Relaxed crystal structures

Rb2WF6 (P-3m1), relaxed in r2SCAN:
{"group": "P-3m1", "cell": {"a": 5.983, "c": 4.832}, "sites": [["Rb", "2d", "1/3", "2/3", 0.2976], ["W", "1a", 0, 0, 0], ["F", "6i", 0.157, 0.843, 0.7688]]}
